Relaxed structures from a DFT study of O at the asymmetric 35.4° grain boundary (1 -4 1)/(-11 -4 5) (Σ27) in L12 Al3Sc

They can include metastable forms and reference structures, such as a clean host or a free molecule. Learned potentials proposed many of the starting structures, and made any amorphous part.

A form of the boundary (Al291O8Sc97), relaxed in r2SCAN:
396
Lattice="13.5538 0 0.0112 -6.1608 15.6828 -0.0076 1.0952 -4.0774 32.2488" pbc="T T T"
Al -3.08 7.841 0
Sc -1.807 10.449 0.008
Al -0.581 13.064 0.004
Al -0.618 1.878 0.469
Al 0.617 4.478 0.462
Al 1.852 7.104 0.477
Al 3.078 9.731 0.483
Al 4.318 12.357 0.486
Al 5.548 14.963 0.482
Sc 5.539 3.77 0.943
Al 6.765 6.391 0.943
Al 4.315 1.152 0.956
Sc 8.01 9.002 0.965
Al -4.314 11.625 0.962
Sc -3.073 14.234 0.981
Al 9.245 0.457 1.44
Al 10.469 3.053 1.44
Al -1.847 5.659 1.433
Al -0.613 8.262 1.499
Al 0.626 10.891 1.455
Al 1.862 13.527 1.45
Sc 1.842 2.302 1.921
Al 3.091 4.903 1.938
Sc 4.29 7.55 1.928
Al 5.537 10.169 1.933
Sc 6.777 12.797 1.946
Al -5.537 15.395 1.951
Al 6.781 1.622 2.424
Al 7.982 4.209 2.426
Al 9.213 6.825 2.385
Al -3.055 9.45 2.441
Al -1.836 12.068 2.418
Al -0.603 14.71 2.431
Sc 0.643 6.031 2.839
Sc 11.703 0.869 2.886
Al -0.627 3.465 2.878
Al 1.833 8.683 2.922
Sc 3.08 11.332 2.885
Al 4.323 13.95 2.916
Al 4.333 2.684 3.35
Al 5.57 5.387 3.343
Al 3.084 0.147 3.405
Al 6.723 7.984 3.363
Al 7.979 10.632 3.36
Al -4.304 13.225 3.392
Sc 10.457 4.7 3.837
Sc 1.887 15.153 3.833
Al 9.227 2.07 3.874
Al -1.83 7.26 3.934
Sc -0.597 9.915 3.913
Al 0.659 12.562 3.876
Al 1.785 3.843 4.332
Al 3.073 6.537 4.342
Al 0.611 1.298 4.393
Al 4.305 9.129 4.374
Al 5.489 11.78 4.358
Al 6.772 14.405 4.363
Sc 9.14 8.464 4.713
Al 7.942 5.849 4.795
Sc -1.829 13.669 4.813
Al 5.594 0.593 4.854
Al -3.057 11.049 4.867
Sc 6.725 3.252 4.97
Al 11.705 2.498 5.246
O -0.867 8.241 5.224
Al 1.903 10.321 5.202
Al 10.504 -0.089 5.349
Al -0.574 5.019 5.285
Al 3.068 12.996 5.325
Al 4.193 4.365 5.393
Al 0.781 7.514 5.424
Al 6.699 9.581 5.707
Sc 7.971 12.236 5.737
Al -4.271 14.816 5.844
Sc 3.116 1.73 5.857
Sc 5.52 6.923 5.877
Al 9.245 3.639 6.248
Al -0.456 11.611 6.235
Al 8.025 1.064 6.269
Al 10.214 6.183 6.28
Al 0.688 14.209 6.34
Al 5.464 13.305 6.638
Al 3.098 8.023 6.801
Sc 13.03 0.247 6.918
Al 0.131 3.09 6.941
Sc 2.024 5.242 6.854
Sc 4.181 10.695 6.862
Sc -1.62 8.82 7.032
Al 9.25 10.157 7.052
Al 4.429 -0.611 7.235
Al 8.114 7.654 7.209
O -2.112 6.941 7.29
Al 7.261 5.192 7.531
Al -3.125 12.724 7.47
Al 10.571 1.776 7.553
Al 1.25 9.835 7.627
Al 4.824 3.906 7.82
Sc 9.433 -0.83 7.918
Al 1.953 12.402 7.85
Al 6.714 10.72 8.123
Al 2.256 2.555 8.333
Sc -1.179 5.722 8.505
Al 1.151 7.324 8.529
Al 7.756 13.267 8.451
O 13.552 -0.643 8.74
Sc 7.452 2.646 8.697
Al 9.927 4.166 8.786
Al -0.49 12.016 8.807
Al 6.031 7.649 8.911
Al 4.804 1.317 8.951
Sc 2.119 -0.211 9.076
Al 3.706 6.216 9.119
Al -2.653 10.528 9.119
Al 8.556 9.133 9.351
O 10.731 -1.104 9.535
Sc 4.88 12.528 9.549
Al -1.221 2.957 9.557
Al 1.219 4.671 9.59
Al 7.228 0.016 9.838
Al 2.536 10.756 9.791
Al 9.782 1.65 9.992
Sc -0.106 9.4 10.039
Al -1.365 14.307 10.018
Sc 8.561 6.406 10.12
Al -2.528 7.946 10.146
Al 6.133 4.922 10.179
Sc 12.351 0.078 10.327
Al -3.755 12.775 10.295
Al 4.961 9.757 10.441
Sc 3.665 3.503 10.517
Al 7.392 11.397 10.58
Al 1.151 1.954 10.722
Al 2.444 8.244 10.796
Al 9.694 -1.083 11.05
Al -0.076 6.78 11.03
Sc 1.119 13.067 11.022
Al 11.029 5.263 11.095
Al 8.563 3.757 11.238
Al 6.123 2.244 11.35
Al -1.328 11.599 11.384
Al 3.64 0.769 11.531
Sc 4.917 7.107 11.669
Al 7.339 8.593 11.678
Sc -3.779 10.136 11.661
Al 1.191 -0.714 11.822
Al 2.426 5.649 11.938
Al 6.127 13.419 12.045
Sc -0.059 4.157 12.104
Al 3.639 11.967 12.087
Al 11.084 2.556 12.176
Al 1.177 10.443 12.31
Sc 8.545 1.101 12.432
Al 6.087 -0.399 12.48
Al -1.313 8.936 12.519
Al 9.784 7.425 12.63
Al 7.337 5.934 12.702
Sc -2.521 13.796 12.738
Al 4.89 4.467 12.874
Al 2.406 2.943 13.042
Al -4.986 12.31 12.983
Sc 6.099 10.765 13.084
Al -0.087 1.427 13.166
Al 3.646 9.276 13.189
Al 11.061 -0.082 13.29
Sc 1.175 7.786 13.424
Al 8.519 -1.575 13.537
Al -1.301 6.288 13.578
Sc 9.805 4.759 13.68
Al -0.061 12.637 13.712
Al 7.336 3.282 13.831
Sc 4.878 1.788 13.981
Al -2.522 11.146 13.954
Al 8.544 9.613 14.103
Al 2.406 0.304 14.159
Al 6.086 8.11 14.184
Al 3.652 6.639 14.345
Sc 13.512 -1.219 14.385
Al 1.192 5.134 14.52
Al 4.875 12.955 14.513
Al -1.278 3.627 14.644
Sc 2.413 11.462 14.677
Al 9.809 2.108 14.787
Al -0.049 9.972 14.885
Al 7.325 0.611 14.975
Al 4.883 -0.869 15.142
Sc -2.526 8.471 15.059
Al 8.565 6.947 15.16
Sc 6.108 5.46 15.301
Al -3.741 13.318 15.344
Al 3.652 3.97 15.47
Al 7.326 11.788 15.511
Sc 1.19 2.478 15.618
Al 12.273 0.955 15.749
Al 4.86 10.284 15.653
Al 2.42 8.799 15.821
Sc 9.801 -0.55 15.918
Al -0.054 7.303 15.991
Al -2.519 5.8 16.124
Al 1.177 13.642 16.116
Al 8.569 4.298 16.257
Sc -1.287 12.15 16.33
Al 6.095 2.801 16.427
Al -3.758 10.645 16.499
Al 3.655 1.316 16.594
Sc 7.325 9.123 16.629
Al 1.188 -0.187 16.737
Al 4.863 7.63 16.777
Al 12.256 -1.718 16.904
Sc 2.407 6.14 16.946
Al -0.05 4.653 17.087
Al 3.632 12.469 17.105
Sc 11.041 3.129 17.189
Al 1.19 10.99 17.272
Al 8.564 1.629 17.362
Al -1.294 9.492 17.46
Sc 6.102 0.138 17.571
Al 9.793 7.973 17.603
Al 3.64 -1.355 17.735
Al 7.323 6.466 17.728
Al 4.863 4.961 17.902
Sc -4.997 12.819 17.862
Al -0.029 1.987 18.144
Al 2.429 3.49 18.063
Al 6.109 11.297 18.088
Al 11.037 0.454 18.293
Sc 3.637 9.812 18.266
Al 1.179 8.318 18.416
Al 8.576 -1.037 18.535
Sc -1.29 6.841 18.567
Al 9.816 5.313 18.669
Al -0.004 13.175 18.71
Sc 7.34 3.814 18.823
Al -2.546 11.682 18.957
Al 4.869 2.324 19.059
Al 8.602 10.174 19.081
Sc 2.416 0.835 19.163
Al 6.109 8.657 19.205
Al 13.501 -0.709 19.264
Al 3.624 7.133 19.373
Sc 11.035 -2.195 19.509
Al 1.178 5.666 19.546
Al -1.269 4.176 19.617
Al 9.828 2.664 19.728
Sc -0.03 10.5 19.815
Al 2.428 11.999 19.767
Al 7.338 1.157 19.937
Sc 8.574 7.443 20.143
Al -2.569 9.045 20.071
Al 2.387 -1.819 20.202
Al 4.876 -0.367 20.16
Al 6.089 5.951 20.309
Al 7.324 12.314 20.426
Sc 12.294 1.464 20.587
Al 1.176 3.008 20.569
Sc 3.598 4.494 20.579
Al 4.875 10.831 20.716
Al 9.843 0.001 20.863
Al 2.392 9.356 20.898
Al -0.048 7.843 21.009
Sc 7.395 -1.466 21.226
Al 8.591 4.821 21.217
Al -2.514 6.337 21.152
Al -1.179 12.683 21.198
Al 6.07 3.357 21.451
Al 7.364 9.646 21.525
Al 1.123 0.204 21.668
Sc 4.85 8.097 21.73
Al 3.554 1.843 21.806
Sc -3.836 11.522 21.92
Al 12.27 -1.175 21.952
Al 11.043 3.654 22.101
Sc -0.046 5.194 22.127
Al 2.382 6.678 22.068
Al 9.88 -2.707 22.23
Sc 8.621 2.2 22.209
Al -1.267 9.95 22.255
Al 1.287 11.584 22.409
Al 5.979 0.845 22.457
Sc 3.635 -0.927 22.698
Al 7.296 6.929 22.657
Al 9.736 8.644 22.69
O -2.216 12.704 22.712
Al -0.041 2.467 22.897
Al 11.168 1.072 23.129
Al 4.809 5.384 23.128
Sc 6.396 11.811 23.172
Al 2.484 3.951 23.336
Al 3.711 10.283 23.296
Al 9.005 -0.416 23.441
Al -1.412 7.434 23.461
O -5.037 12.244 23.507
Sc 1.063 8.954 23.55
Al 7.364 4.276 23.718
Sc 9.694 5.878 23.742
Al 0.759 -1.667 23.797
Al 6.259 9.046 23.914
Al 1.801 0.88 24.125
Sc -0.919 12.431 24.329
Al 6.562 -0.802 24.397
Al 3.691 7.694 24.427
Al 7.265 1.765 24.62
Al 1.254 6.409 24.717
Al -2.056 9.824 24.694
Al 11.64 -1.124 24.777
Al 0.401 3.946 25.039
O 10.627 4.659 24.957
Al 4.086 12.212 25.013
Al -0.735 1.443 25.195
Sc 10.135 2.781 25.215
Al 8.384 8.51 25.306
Sc -4.515 11.354 25.329
Sc 4.334 0.906 25.385
Al 5.417 3.577 25.446
Sc 6.491 6.359 25.393
Al 3.051 -1.705 25.609
Al 7.827 -2.609 25.908
Al 8.971 -0.011 26.012
Al -1.699 5.417 25.968
Al -0.73 7.962 25.999
Al 0.489 10.536 25.978
Al 12.786 -3.216 26.404
Sc 2.995 4.677 26.37
Sc 5.399 9.87 26.39
Sc 0.544 -0.636 26.51
Al 1.816 2.019 26.54
Al 7.734 4.086 26.823
Al 5.447 -1.395 26.923
Al 4.322 7.236 26.854
Al -1.989 11.689 26.898
Al 6.612 1.279 27.046
O 9.382 3.359 27.023
Al 9.089 6.582 26.963
Al -3.19 9.103 27.002
Sc 1.79 8.349 27.277
Sc 10.344 -2.068 27.434
Al 11.571 0.552 27.38
Al 2.921 11.007 27.393
Sc -0.626 3.136 27.535
Al 0.573 5.751 27.452
Al 1.743 -2.804 27.884
Al 3.026 -0.18 27.889
Al 4.21 2.472 27.873
Al 5.442 5.063 27.905
Al 6.73 7.758 27.915
Al 7.904 10.302 27.855
Sc 9.112 1.686 28.334
Al 10.345 4.341 28.313
Sc 6.628 -3.553 28.414
Al 7.856 -0.962 28.371
Sc -1.942 6.901 28.41
Al -0.712 9.53 28.373
Al 5.431 11.453 28.842
Al 12.819 -1.624 28.855
Al 0.536 0.969 28.887
Al 1.792 3.616 28.884
Al 2.945 6.213 28.904
Al 4.182 8.917 28.898
Al 4.192 -2.35 29.331
Al 6.682 2.917 29.326
Sc 5.435 0.268 29.362
Sc 7.872 5.569 29.409
Al 9.142 8.135 29.369
Sc -3.188 10.731 29.361
Al 9.118 -3.11 29.817
Al 10.351 -0.468 29.829
Al 11.57 2.15 29.806
Al 0.533 7.391 29.821
Al 1.734 9.978 29.823
Al -0.699 4.775 29.862
Al 14.052 -3.795 30.297
Sc 1.738 -1.196 30.302
Al 2.978 1.432 30.314
Sc 4.225 4.05 30.319
Al 5.424 6.698 30.309
Sc 6.673 9.298 30.327
Al 9.128 3.339 30.748
Al 6.653 -1.926 30.797
Al 7.889 0.709 30.792
Al 10.362 5.941 30.815
Al -1.954 8.547 30.807
Al -0.73 11.144 30.808
Sc 11.587 -2.634 31.266
Al 12.829 -0.025 31.286
Sc 0.505 2.598 31.282
Al 1.75 5.21 31.305
Sc 2.976 7.83 31.305
Al 4.2 10.448 31.291
Al 2.967 -3.363 31.765
Al 4.197 -0.757 31.761
Al 5.437 1.869 31.764
Al 6.663 4.497 31.771
Al 7.898 7.122 31.785
Al 9.133 9.723 31.779
Sc 7.872 -4.077 32.249
Al 9.096 -1.464 32.243
Sc 10.322 1.152 32.24

A form of the boundary (Al291O8Sc97), relaxed in r2SCAN:
396
Lattice="13.5538 0 0.0034 -6.1608 15.6828 -0.0173 1.2275 -4.0857 32.3139" pbc="T T T"
Sc 6.777 0 0
Sc 9.229 5.222 0.008
Al -3.08 7.841 0
Sc -1.828 10.429 -0.013
Al -0.594 13.04 0
Al -0.619 1.872 0.46
Al 0.613 4.485 0.468
Al 1.852 7.105 0.479
Al 3.085 9.73 0.479
Al 4.319 12.35 0.483
Al 5.543 14.957 0.483
Al 4.318 1.159 0.962
Sc 5.536 3.778 0.953
Al 6.769 6.393 0.952
Sc 8.008 9.006 0.964
Al -4.311 11.627 0.961
Sc -3.066 14.24 0.988
Al 9.237 0.446 1.441
Al 10.467 3.039 1.429
Al -1.85 5.673 1.444
Al -0.618 8.278 1.463
Al 0.624 10.894 1.458
Al 1.855 13.519 1.451
Sc 1.843 2.3 1.91
Al 3.086 4.916 1.95
Sc 4.3 7.552 1.933
Al 5.546 10.165 1.939
Sc 6.777 12.791 1.948
Al -5.536 15.392 1.949
Al 6.777 1.623 2.434
Al 7.972 4.208 2.433
Al 9.238 6.84 2.388
Al -3.062 9.475 2.402
Al -1.823 12.065 2.426
Al -0.603 14.709 2.436
Sc 11.703 0.855 2.873
Al -0.621 3.455 2.865
Sc 0.624 6.082 2.852
Al 1.845 8.704 2.891
Sc 3.091 11.331 2.886
Al 4.319 13.942 2.918
Al 3.082 0.159 3.418
Al 4.329 2.703 3.369
Al 5.573 5.393 3.363
Al 6.747 7.982 3.374
Al 7.995 10.629 3.364
Al -4.296 13.224 3.4
Sc 10.432 4.666 3.802
Sc 1.875 15.139 3.844
Al 9.218 2.051 3.877
Al -1.837 7.289 3.922
Sc -0.604 9.887 3.884
Al 0.651 12.536 3.888
Al 1.812 3.869 4.281
Al 0.601 1.324 4.394
Al 3.042 6.562 4.371
Al 4.318 9.119 4.375
Al 5.498 11.766 4.364
Al 6.777 14.393 4.36
Sc 9.222 8.481 4.715
Al 7.966 5.863 4.815
Sc -1.821 13.678 4.822
Al 5.591 0.609 4.88
Al -3.021 11.052 4.876
Sc 6.739 3.269 5
Al -0.701 5.088 5.134
Al 11.674 2.452 5.2
Al 1.884 10.308 5.191
Al 10.493 -0.107 5.342
Al 0.714 7.698 5.294
Al 3.072 12.983 5.33
Al 4.187 4.391 5.422
Al 6.734 9.57 5.715
Sc 7.986 12.227 5.748
Al -4.265 14.82 5.846
Sc 3.087 1.764 5.877
Sc 5.542 6.927 5.9
Al 10.305 6.234 6.178
Al -0.491 11.57 6.225
Al 8.043 1.061 6.285
Al 9.29 3.672 6.27
Al 0.688 14.194 6.365
Al 5.467 13.282 6.642
O -0.188 4.713 6.808
Al 3.083 8.003 6.767
Sc 13.014 0.183 6.919
Sc 1.965 5.234 6.905
Sc 4.183 10.669 6.853
Al 0.139 2.937 7.008
Sc -1.542 8.729 7.005
Al 9.286 10.149 7.068
Al 4.431 -0.59 7.242
O -1.926 6.819 7.186
Al 8.197 7.634 7.208
Al -3.088 12.719 7.477
Al 10.627 1.791 7.577
Al 7.287 5.192 7.558
Al 1.256 9.82 7.631
Al 4.856 3.898 7.843
Sc 9.473 -0.825 7.944
Al 1.991 12.394 7.872
Al 6.735 10.672 8.139
Al 2.296 2.585 8.392
Sc -1.067 5.661 8.524
Al 7.791 13.247 8.463
Al 1.235 7.339 8.617
Sc 7.505 2.642 8.72
O 13.589 -0.659 8.75
Al 9.992 4.144 8.834
Al -0.463 12.011 8.802
Al 6.114 7.634 8.943
Al 4.853 1.307 8.981
Sc 2.144 -0.212 9.096
Al 3.779 6.208 9.129
Al -2.597 10.482 9.101
Al 8.61 9.115 9.366
O 10.778 -1.119 9.557
Al -1.153 2.923 9.648
Sc 4.925 12.51 9.555
Al 1.309 4.66 9.702
Al 2.587 10.728 9.794
Al 7.283 0.012 9.869
Al 9.839 1.633 10.022
Al -1.318 14.301 10.03
Sc 8.627 6.385 10.14
Al -2.479 7.926 10.139
Sc -0.058 9.391 10.059
Al 6.192 4.91 10.209
Al -3.703 12.757 10.301
Sc 12.405 0.048 10.352
Al 5.01 9.739 10.473
Sc 3.742 3.482 10.574
Al 7.44 11.379 10.593
Al 1.214 1.929 10.783
Al 2.502 8.23 10.845
Sc 1.168 13.048 11.025
Al 9.747 -1.101 11.074
Al 11.095 5.242 11.13
Al -0.025 6.766 11.08
Al 8.625 3.738 11.27
Al 6.188 2.227 11.382
Al -1.279 11.584 11.393
Al 3.697 0.747 11.563
Sc 4.974 7.09 11.705
Al 7.395 8.575 11.693
Sc -3.725 10.123 11.669
Al 1.247 -0.733 11.851
Al 2.491 5.631 11.994
Al 3.69 11.945 12.103
Al 6.177 13.397 12.067
Al 11.14 2.534 12.216
Sc 0 4.139 12.174
Al 1.232 10.428 12.331
Al 6.144 -0.419 12.505
Sc 8.603 1.081 12.467
Al -1.261 8.922 12.539
Al 9.843 7.41 12.648
Al 7.398 5.917 12.727
Sc -2.466 13.775 12.761
Al 4.953 4.451 12.915
Al -4.932 12.292 13.003
Al 2.468 2.918 13.091
Sc 6.154 10.747 13.107
Al -0.03 1.403 13.213
Al 3.703 9.261 13.227
Al 11.117 -0.104 13.32
Sc 1.23 7.771 13.462
Al 8.573 -1.595 13.563
Al -1.244 6.271 13.617
Sc 9.865 4.742 13.712
Al -0.006 12.619 13.732
Al 7.397 3.263 13.863
Sc 4.939 1.768 14.014
Al -2.467 11.129 13.972
Al 8.603 9.597 14.122
Al 2.465 0.281 14.193
Al 6.146 8.094 14.21
Sc 13.566 -1.24 14.417
Al 3.712 6.625 14.384
Al 4.928 12.937 14.539
Al 1.25 5.116 14.564
Al -1.221 3.608 14.69
Sc 2.467 11.445 14.703
Al 9.865 2.089 14.824
Al 0.004 9.958 14.91
Al 7.384 0.589 15.008
Sc -2.469 8.455 15.08
Al 4.94 -0.889 15.172
Al 8.623 6.932 15.181
Sc 6.168 5.442 15.329
Al -3.684 13.3 15.37
Al 3.711 3.949 15.507
Al 7.382 11.771 15.537
Sc 1.248 2.457 15.659
Al 4.915 10.27 15.679
Al 12.331 0.934 15.79
Al 2.476 8.785 15.853
Sc 9.859 -0.569 15.954
Al 0 7.287 16.025
Al 1.234 13.624 16.137
Al 11.091 5.782 16.158
Al 8.629 4.278 16.285
Sc -1.23 12.134 16.356
Al 6.153 2.78 16.457
Al -3.702 10.631 16.52
Al 3.714 1.295 16.63
Sc 7.381 9.108 16.65
Al 1.246 -0.207 16.773
Al 4.917 7.615 16.802
Al 12.313 -1.735 16.939
Sc 2.461 6.123 16.98
Al 0.006 4.633 17.128
Al 3.689 12.454 17.138
Sc 11.098 3.109 17.23
Al 1.245 10.975 17.302
Al 8.625 1.607 17.4
Al -1.236 9.475 17.486
Sc 6.161 0.12 17.607
Al 9.85 7.957 17.619
Al 7.379 6.449 17.745
Al 3.701 -1.373 17.77
Al 4.917 4.94 17.925
Sc -4.938 12.805 17.892
Al 2.483 3.47 18.099
Al 6.164 11.283 18.117
Al 0.026 1.968 18.187
Al 11.095 0.435 18.338
Sc 3.69 9.796 18.295
Al 1.231 8.301 18.446
Al 8.635 -1.055 18.578
Sc -1.236 6.822 18.598
Al 9.872 5.293 18.693
Al 0.055 13.159 18.747
Sc 7.399 3.793 18.847
Al -2.488 11.669 18.989
Al 4.926 2.304 19.083
Al 8.658 10.161 19.097
Sc 2.474 0.817 19.202
Al 6.161 8.646 19.219
Al 13.561 -0.727 19.307
Al 3.675 7.114 19.394
Sc 11.094 -2.21 19.548
Al 1.231 5.647 19.582
Al -1.214 4.155 19.661
Al 9.89 2.643 19.771
Sc 0.026 10.483 19.843
Al 2.484 11.984 19.805
Al 7.397 1.136 19.978
Sc 8.628 7.426 20.136
Al -2.512 9.03 20.093
Al 2.451 -1.833 20.242
Al 4.938 -0.381 20.207
Al 6.138 5.933 20.316
Al 7.382 12.297 20.459
Sc 12.354 1.442 20.641
Al 1.234 2.99 20.616
Sc 3.655 4.475 20.605
Al 4.932 10.817 20.747
Al 9.908 -0.02 20.917
Al 2.441 9.338 20.927
Al 0.004 7.827 21.04
Al 8.653 4.799 21.229
Al -2.466 6.323 21.18
Al -1.118 12.665 21.235
Sc 7.461 -1.483 21.284
Al 6.127 3.334 21.465
Al 7.414 9.636 21.526
Al 1.188 0.185 21.716
Sc 4.887 8.083 21.736
Al 3.619 1.826 21.836
Al 12.332 -1.193 22.008
Sc -3.777 11.516 21.957
Al 2.436 6.654 22.1
Al 11.108 3.638 22.171
Sc 0.002 5.18 22.169
Al 9.947 -2.736 22.28
Sc 8.687 2.174 22.25
Al -1.21 9.932 22.288
Al 1.346 11.553 22.44
Al 6.041 0.836 22.516
Al 7.32 6.905 22.608
Al 9.782 8.642 22.661
Sc 3.704 -0.946 22.754
O -2.149 12.684 22.753
Al 0.019 2.449 22.943
Al 11.225 1.083 23.209
Al 4.849 5.357 23.181
Sc 6.485 11.776 23.214
Al 3.775 10.257 23.328
Al 2.515 3.93 23.367
Al 9.092 -0.446 23.507
Al -1.363 7.42 23.475
Sc 1.124 8.923 23.59
O -4.961 12.223 23.559
Al 7.394 4.226 23.692
Al 0.837 -1.683 23.847
Sc 9.695 5.903 23.786
Al 6.333 8.98 23.918
Al 1.894 0.892 24.17
Al 6.637 -0.83 24.438
Sc -0.844 12.39 24.366
Al 3.773 7.667 24.467
Al 7.373 1.744 24.679
Al -1.998 9.774 24.732
Al 11.717 -1.154 24.832
Al 1.342 6.372 24.751
Al 0.432 3.931 25.101
O 10.555 4.745 25.123
Al 4.197 12.154 25.068
Al -0.658 1.415 25.242
Sc 10.171 2.835 25.305
Al 8.49 8.628 25.302
Sc 6.663 6.33 25.405
Sc -4.386 11.381 25.391
Sc 4.446 0.895 25.456
Al 5.545 3.562 25.542
O 8.816 6.852 25.501
Al 3.162 -1.717 25.667
Al 7.941 -2.63 25.945
Al -0.662 7.892 26.039
Al 0.586 10.503 26.025
Al 9.12 -0.006 26.084
Al -1.676 5.331 26.132
Sc 3.086 4.638 26.409
Sc 5.542 9.801 26.433
Al 12.893 -3.256 26.463
Sc 0.642 -0.662 26.562
Al 1.895 1.994 26.594
Al 4.441 7.174 26.888
Al 5.556 -1.418 26.979
Al 7.914 3.867 27.016
Al -1.865 11.671 26.967
Al 6.744 1.257 27.119
Al -3.045 9.113 27.109
Al 9.33 6.477 27.176
Sc 1.889 8.296 27.31
Al 11.65 0.513 27.434
Al 3.038 10.956 27.429
Sc 10.45 -2.114 27.487
Al 0.663 5.702 27.494
Sc -0.593 3.084 27.594
Al 1.852 -2.828 27.95
Al 3.13 -0.201 27.946
Al 4.311 2.445 27.934
Al 5.587 5.003 27.938
Al 8.028 10.24 27.916
Al 6.817 7.696 28.029
Al 7.977 -0.971 28.421
Sc 9.232 1.677 28.425
Al 10.466 4.276 28.388
Al -0.589 9.514 28.433
Sc 6.754 -3.575 28.466
Sc -1.804 6.898 28.507
Al 12.925 -1.659 28.91
Al 0.634 0.936 28.945
Al 1.881 3.582 28.935
Al 3.055 6.171 28.947
Al 4.3 8.862 28.94
Al 5.546 11.406 28.892
Al 4.309 -2.377 29.391
Sc 5.538 0.233 29.424
Al 6.783 2.861 29.419
Al 9.25 8.109 29.444
Sc -3.074 10.71 29.436
Sc 8.005 5.482 29.457
Al 9.231 -3.145 29.874
Al 10.452 -0.501 29.884
Al 11.69 2.09 29.907
Al -0.609 4.725 29.922
Al 0.657 7.356 29.876
Al 1.852 9.942 29.875
Al 14.164 -3.828 30.36
Sc 1.852 -1.227 30.361
Al 3.082 1.399 30.371
Sc 4.328 4.013 30.376
Al 5.543 6.649 30.36
Sc 6.786 9.265 30.4
Al 9.247 3.287 30.847
Al 6.774 -1.955 30.858
Al 8.005 0.671 30.852
Al 10.479 5.891 30.866
Al -1.838 8.526 30.88
Al -0.609 11.118 30.868
Sc 11.695 -2.676 31.322
Al 12.939 -0.063 31.349
Sc 0.62 2.558 31.346
Al 4.31 10.405 31.347
Al 1.86 5.172 31.357
Sc 3.093 7.787 31.357
Al 3.086 -3.392 31.827
Al 4.309 -0.786 31.827
Al 5.543 1.835 31.83
Al 6.777 4.46 31.831
Al 8.015 7.08 31.842
Al 9.248 9.692 31.849
Al 9.223 -1.476 32.31
